Relaxed surfaces of Mg (Fd-3m)

Miller indices refer to the conventional cell with roughly a = 8.2 Å. A slab's termination, or an adsorbate's site, needn't be the most stable one. Unless it was free, the lattice is the bulk crystal's, which may come from another functional.

A (111) slab (Mg36), relaxed in r2SCAN+rVV10 with the first 12 atoms held:
36
Lattice="5.8128 0 0 0 10.068 0 0 0 26.7785" pbc="T T F"
Mg 0 1.678 11.906
Mg 2.906 1.678 11.906
Mg 4.36 4.195 11.906
Mg 0 6.712 11.906
Mg 2.906 6.712 11.906
Mg 1.453 9.229 11.906
Mg 1.453 4.195 13.686
Mg 4.36 9.229 13.686
Mg 1.453 0.839 14.279
Mg 4.36 5.873 14.279
Mg 4.36 2.517 14.872
Mg 1.453 7.551 14.872
Mg 5.254 0.76 6.952
Mg 2.377 2.619 6.955
Mg 5.426 4.179 6.951
Mg 2.348 5.794 6.952
Mg 5.283 7.653 6.955
Mg 2.52 9.213 6.951
Mg 1.451 0.837 9.31
Mg 4.357 2.521 9.338
Mg 4.357 5.871 9.31
Mg 1.451 7.555 9.338
Mg 1.452 4.193 10.041
Mg 4.358 9.227 10.041
Mg 1.451 2.536 16.686
Mg 0.018 5.032 16.689
Mg 2.895 5.026 16.691
Mg 4.358 7.57 16.686
Mg 2.924 10.066 16.689
Mg 5.802 10.06 16.691
Mg 4.362 2.519 18.37
Mg 1.455 7.553 18.37
Mg 1.456 0.846 19.313
Mg 1.454 4.192 19.308
Mg 4.362 5.88 19.313
Mg 4.36 9.226 19.308

A (100) slab (Mg48), relaxed in r2SCAN+rVV10 with the first 20 atoms held:
48
Lattice="5.8128 0 0 0 11.6255 0 0 0 30.761" pbc="T T F"
Mg 2.906 1.453 12.298
Mg 2.906 7.266 12.298
Mg 1.453 4.36 13.325
Mg 4.36 4.36 13.325
Mg 1.453 10.172 13.325
Mg 4.36 10.172 13.325
Mg 0 1.453 14.353
Mg 0 7.266 14.353
Mg 2.906 0 15.38
Mg 2.906 2.906 15.38
Mg 2.906 5.813 15.38
Mg 2.906 8.719 15.38
Mg 0 4.36 16.408
Mg 0 10.172 16.408
Mg 1.453 1.453 17.436
Mg 4.36 1.453 17.436
Mg 1.453 7.266 17.436
Mg 4.36 7.266 17.436
Mg 2.906 4.36 18.463
Mg 2.906 10.172 18.463
Mg 5.811 1.453 8.035
Mg 5.811 7.266 8.035
Mg 1.416 4.36 8.19
Mg 4.394 4.36 8.188
Mg 1.416 10.172 8.19
Mg 4.394 10.172 8.188
Mg 2.905 1.453 9.188
Mg 2.905 7.266 9.188
Mg 2.906 4.36 10.742
Mg 2.906 10.172 10.742
Mg 0 0.006 10.869
Mg 0 2.9 10.869
Mg 0 5.819 10.869
Mg 0 8.713 10.869
Mg 0 2.913 19.892
Mg 0 5.806 19.892
Mg 0 8.725 19.892
Mg 0 11.619 19.892
Mg 2.906 1.453 20.019
Mg 2.906 7.266 20.019
Mg 2.905 4.36 21.573
Mg 2.905 10.172 21.573
Mg 1.416 1.453 22.571
Mg 4.394 1.453 22.573
Mg 1.416 7.266 22.571
Mg 4.394 7.266 22.573
Mg 5.811 4.36 22.726
Mg 5.811 10.172 22.726

A (311) slab (Mg60), relaxed in r2SCAN+rVV10:
60
Lattice="5.8128 0 0 0 19.2788 0 0 0 26.7129" pbc="T T F"
Mg 4.36 4.045 7.236
Mg 2.943 1.574 8.036
Mg 5.776 1.574 8.036
Mg 4.36 6.763 8.085
Mg 1.453 8.787 8.429
Mg 0.046 11.867 8.386
Mg 2.86 11.867 8.386
Mg 1.453 15.393 8.387
Mg 4.36 17.735 8.405
Mg 1.453 4.892 8.663
Mg 4.36 14.465 9.11
Mg 1.453 18.61 9.308
Mg 4.36 9.404 9.397
Mg 4.36 3.978 10.436
Mg 1.453 2.144 10.571
Mg 2.921 7.15 10.759
Mg 5.798 7.15 10.759
Mg 1.453 13.515 10.933
Mg 0.029 16.555 10.897
Mg 2.877 16.555 10.897
Mg 4.36 0.41 11.01
Mg 4.36 11.788 11.032
Mg 1.453 10.183 11.354
Mg 1.453 4.863 11.917
Mg 4.36 14.424 12.328
Mg 1.453 18.848 12.887
Mg 2.91 2.653 13.117
Mg 5.809 2.653 13.117
Mg 4.36 9.189 13.148
Mg 1.453 7.449 13.356
Mg 4.36 17.088 13.356
Mg 4.36 5.708 13.565
Mg 2.91 12.244 13.596
Mg 5.809 12.244 13.596
Mg 1.453 15.328 13.826
Mg 4.36 0.473 14.384
Mg 1.453 10.034 14.796
Mg 1.453 4.714 15.359
Mg 4.36 3.109 15.68
Mg 4.36 14.487 15.703
Mg 1.453 1.382 15.78
Mg 0.029 17.621 15.816
Mg 2.877 17.621 15.816
Mg 2.921 7.747 15.954
Mg 5.798 7.747 15.954
Mg 1.453 12.753 16.142
Mg 4.36 10.919 16.277
Mg 4.36 5.493 17.316
Mg 1.453 15.566 17.405
Mg 4.36 0.432 17.603
Mg 1.453 10.005 18.05
Mg 0.046 3.03 18.327
Mg 2.86 3.03 18.327
Mg 1.453 6.11 18.284
Mg 4.36 16.441 18.308
Mg 1.453 18.783 18.326
Mg 4.36 8.134 18.628
Mg 2.943 13.324 18.676
Mg 5.776 13.324 18.676
Mg 4.36 10.853 19.476

A (210) slab (Mg36), relaxed in r2SCAN+rVV10 with the first 15 atoms held:
36
Lattice="8.2205 0 0 -4.1102 9.1908 0 0 0 24.8894" pbc="T T F"
Mg 4.11 0 10.377
Mg -2.055 4.595 10.377
Mg -3.083 7.812 10.836
Mg 2.055 1.838 11.296
Mg 0 6.434 11.296
Mg 3.083 5.055 11.755
Mg 0 3.676 12.215
Mg 2.055 8.272 12.215
Mg 5.138 2.298 12.674
Mg 0 0.919 13.134
Mg -2.055 5.514 13.134
Mg -1.028 8.731 13.594
Mg 2.055 2.757 14.053
Mg 4.11 7.353 14.053
Mg 1.028 5.974 14.513
Mg 5.239 0.513 7.622
Mg 4.049 8.469 7.605
Mg 6.708 3.342 7.678
Mg 2.031 1.091 8.312
Mg 4.247 5.529 8.269
Mg -1.177 7.033 8.342
Mg 1.12 4.138 9.233
Mg 2.017 7.213 9.285
Mg 4.152 2.805 9.389
Mg 7.241 1.337 10.063
Mg 6.06 0.018 14.937
Mg -1.065 3.364 15.251
Mg 3.929 4.677 15.267
Mg 4.197 1.893 16.025
Mg -1.973 6.457 16.044
Mg 1.236 0.218 16.067
Mg 3.051 7.154 17.004
Mg 1.627 3.006 17.105
Mg 0.072 8.36 17.106
Mg 6.975 1.233 17.501
Mg 0.402 5.494 17.62

A (310) slab (Mg48), relaxed in r2SCAN+rVV10 with the first 18 atoms held:
48
Lattice="8.2205 0 0 0 12.9977 0 0 0 24.0683" pbc="T T F"
Mg 0 1.3 10.409
Mg 4.11 7.799 10.409
Mg 3.083 0 11.059
Mg 2.055 3.249 11.059
Mg 1.028 6.499 11.059
Mg 2.055 9.748 11.059
Mg 4.11 5.199 11.709
Mg 0 11.698 11.709
Mg 6.165 0.65 12.359
Mg 7.193 3.899 12.359
Mg 6.165 7.149 12.359
Mg 5.138 10.398 12.359
Mg 4.11 2.6 13.009
Mg 0 9.098 13.009
Mg 1.028 1.3 13.659
Mg 2.055 4.549 13.659
Mg 3.083 7.799 13.659
Mg 2.055 11.048 13.659
Mg 5.197 3.649 7.328
Mg 7.134 10.148 7.328
Mg 7.337 1.179 7.499
Mg 4.994 7.678 7.499
Mg 4.352 0.281 7.693
Mg 7.979 6.78 7.693
Mg 2.215 2.123 8.236
Mg 1.895 8.621 8.236
Mg 2.834 5.401 8.62
Mg 1.276 11.9 8.62
Mg 8.153 3.905 8.842
Mg 4.178 10.404 8.842
Mg 6.036 5.673 9.629
Mg 6.294 12.172 9.629
Mg 5.171 2.467 10.066
Mg 7.159 8.966 10.066
Mg 0.02 6.47 14.383
Mg 4.09 12.968 14.383
Mg 5.119 5.235 14.833
Mg 7.211 11.734 14.833
Mg 5.977 2.024 15.208
Mg 6.354 8.523 15.208
Mg 8.137 3.825 15.651
Mg 4.194 10.324 15.651
Mg 2.818 2.447 15.95
Mg 1.292 8.946 15.95
Mg 2.167 5.655 16.429
Mg 1.943 12.154 16.429
Mg 8.219 1.142 16.839
Mg 4.111 7.641 16.839

A (210) slab (Mg36), relaxed in r2SCAN+rVV10 with the first 14 atoms held:
36
Lattice="8.2205 0 0 -4.1102 9.1908 0 0 0 25.349" pbc="T T F"
Mg 2.055 3.676 10.836
Mg 0 8.272 10.836
Mg 3.083 6.893 11.296
Mg 6.165 0.919 11.755
Mg 0 5.514 11.755
Mg 5.138 4.136 12.215
Mg 0 2.757 12.674
Mg -2.055 7.353 12.674
Mg 3.083 1.379 13.134
Mg 0 0 13.594
Mg 2.055 4.595 13.594
Mg 1.028 7.812 14.053
Mg 6.165 1.838 14.513
Mg 4.11 6.434 14.513
Mg -1.538 5.476 7.276
Mg 4.254 7.477 7.812
Mg -1.035 8.567 7.977
Mg 1.393 2.289 8.141
Mg 3.982 4.562 8.634
Mg 1.132 6.088 8.729
Mg 6.315 0.098 8.817
Mg -1.193 3.295 9.644
Mg 4.033 1.809 9.753
Mg -2.231 6.361 9.981
Mg 1.016 0.332 10.53
Mg -0.954 5.025 14.85
Mg 4.128 3.617 15.461
Mg -2.165 8.307 15.636
Mg 0.99 2.352 15.781
Mg 4.063 0.864 16.402
Mg 2.909 8.701 16.5
Mg 2.226 5.537 16.579
Mg 5.453 5.696 17.325
Mg 0.022 7.271 17.313
Mg 6.284 2.534 17.426
Mg 0.006 4.443 18.091

A (310) slab (Mg48), relaxed in r2SCAN+rVV10 with the first 22 atoms held:
48
Lattice="8.2205 0 0 0 12.9977 0 0 0 24.7182" pbc="T T F"
Mg 2.055 1.95 10.409
Mg 3.083 5.199 10.409
Mg 2.055 8.449 10.409
Mg 1.028 11.698 10.409
Mg 0 3.899 11.059
Mg 4.11 10.398 11.059
Mg 5.138 2.6 11.709
Mg 6.165 5.849 11.709
Mg 7.193 9.098 11.709
Mg 6.165 12.348 11.709
Mg 0 1.3 12.359
Mg 4.11 7.799 12.359
Mg 3.083 0 13.009
Mg 2.055 3.249 13.009
Mg 1.028 6.499 13.009
Mg 2.055 9.748 13.009
Mg 4.11 5.199 13.659
Mg 0 11.698 13.659
Mg 6.165 0.65 14.309
Mg 7.193 3.899 14.309
Mg 6.165 7.149 14.309
Mg 5.138 10.398 14.309
Mg 4.014 5.294 7.239
Mg 2.192 7.383 7.605
Mg 1.534 0.37 7.852
Mg 1.178 3.929 8.115
Mg 4.047 2.527 8.219
Mg 3.048 10.438 8.152
Mg 0.084 9.363 8.303
Mg 6.193 11.146 8.896
Mg 6.187 4.404 8.979
Mg 5.124 7.818 9.186
Mg 7.116 1.35 9.336
Mg 8.18 6.558 9.556
Mg 4.06 12.992 9.666
Mg 8.17 9.104 15.052
Mg 4.069 2.54 15.162
Mg 3.006 7.748 15.382
Mg 1.014 1.28 15.533
Mg 2.077 4.694 15.739
Mg 2.083 10.95 15.822
Mg 4.194 12.733 16.416
Mg 8.157 6.571 16.499
Mg 5.288 5.169 16.603
Mg 7.159 11.658 16.566
Mg 5.645 8.728 16.866
Mg 6.302 1.715 17.113
Mg 8.124 3.804 17.479
